Relaxed structures from a DFT study of these cases:
- a 2-atom Sb cluster on Mo(110)
- a single Sb adatom on Mo(110)
- a 3-atom Sb cluster on Mo(110)
- a 4-atom Sb cluster on Mo(110)
- a 5-atom Sb cluster on Mo(110)
- a 6-atom Sb cluster on Mo(110)

They can include metastable forms and reference structures, such as a clean host or a free molecule. Learned potentials proposed many of the starting structures, and made any amorphous part.

A slab (Mo96Sb6), relaxed in PBEsol with the first 48 atoms held:
102
Lattice="10.8412 -7.6659 0 7.2275 10.2212 0 0 0 25.0901" pbc="T T F"
Mo 7.227 -5.111 1.991
Mo 9.938 -5.111 1.991
Mo 3.614 -2.555 1.991
Mo 6.324 -2.555 1.991
Mo 9.034 -2.555 1.991
Mo 11.745 -2.555 1.991
Mo 0 0 1.991
Mo 2.71 0 1.991
Mo 5.42 0 1.991
Mo 8.13 0 1.991
Mo 10.841 0 1.991
Mo 13.552 0 1.991
Mo 1.807 2.555 1.991
Mo 4.517 2.555 1.991
Mo 7.227 2.555 1.991
Mo 9.937 2.555 1.991
Mo 12.649 2.555 1.991
Mo 15.359 2.555 1.991
Mo 3.614 5.111 1.991
Mo 6.324 5.111 1.991
Mo 9.035 5.111 1.991
Mo 11.745 5.111 1.991
Mo 5.42 7.666 1.991
Mo 8.13 7.666 1.991
Mo 9.034 -6.388 4.205
Mo 5.42 -3.833 4.205
Mo 8.13 -3.833 4.205
Mo 10.841 -3.833 4.205
Mo 1.807 -1.277 4.205
Mo 4.517 -1.277 4.205
Mo 7.227 -1.278 4.205
Mo 9.938 -1.278 4.205
Mo 12.649 -1.277 4.205
Mo 0.903 1.277 4.205
Mo 3.614 1.277 4.205
Mo 6.324 1.277 4.205
Mo 9.034 1.277 4.205
Mo 11.745 1.277 4.205
Mo 14.455 1.277 4.205
Mo 2.71 3.833 4.205
Mo 5.42 3.833 4.205
Mo 8.13 3.833 4.205
Mo 10.841 3.833 4.205
Mo 13.552 3.833 4.205
Mo 4.517 6.388 4.205
Mo 7.227 6.388 4.205
Mo 9.938 6.388 4.205
Mo 6.324 8.944 4.205
Mo 7.229 -5.1 6.396
Mo 9.94 -5.122 6.424
Mo 3.623 -2.55 6.396
Mo 11.754 -2.562 6.421
Mo 6.328 -2.549 6.413
Mo 9.052 -2.547 6.399
Mo 2.699 -0.002 6.424
Mo 5.422 0.019 6.399
Mo 8.131 0 6.427
Mo 10.84 -0.019 6.399
Mo 13.563 0.002 6.424
Mo 1.802 2.548 6.41
Mo 7.21 2.547 6.399
Mo 9.934 2.549 6.413
Mo 4.508 2.562 6.421
Mo 12.639 2.55 6.395
Mo 3.619 5.118 6.41
Mo 6.322 5.122 6.424
Mo 9.033 5.1 6.395
Mo 11.745 5.111 6.446
Mo 5.427 7.675 6.441
Mo 7.221 10.213 6.442
Mo 15.35 2.561 6.458
Mo 8.139 7.66 6.458
Mo 8.178 -3.776 8.513
Mo 10.871 -3.844 8.54
Mo 7.234 -1.269 8.531
Mo 9.95 -1.286 8.508
Mo 12.668 -1.302 8.54
Mo 4.555 -1.214 8.513
Mo 11.707 1.214 8.513
Mo 0.898 1.269 8.547
Mo 3.594 1.302 8.541
Mo 6.312 1.286 8.508
Mo 9.028 1.269 8.531
Mo 2.71 3.833 8.537
Mo 5.391 3.844 8.54
Mo 8.084 3.776 8.513
Mo 4.523 6.396 8.547
Mo 9.048 -6.378 8.63
Mo 1.811 -1.261 8.63
Mo 14.451 1.261 8.63
Mo 13.538 3.843 8.569
Mo 7.214 6.379 8.63
Mo 9.951 6.379 8.569
Mo 6.324 8.943 8.569
Mo 5.442 -3.803 8.666
Mo 10.82 3.804 8.666
Sb 7.189 -4.922 10.73
Sb 3.805 -2.528 10.73
Sb 12.457 2.529 10.73
Sb 9.073 4.921 10.73
Sb 12.858 4.323 13.041
Sb 10.631 5.898 13.041
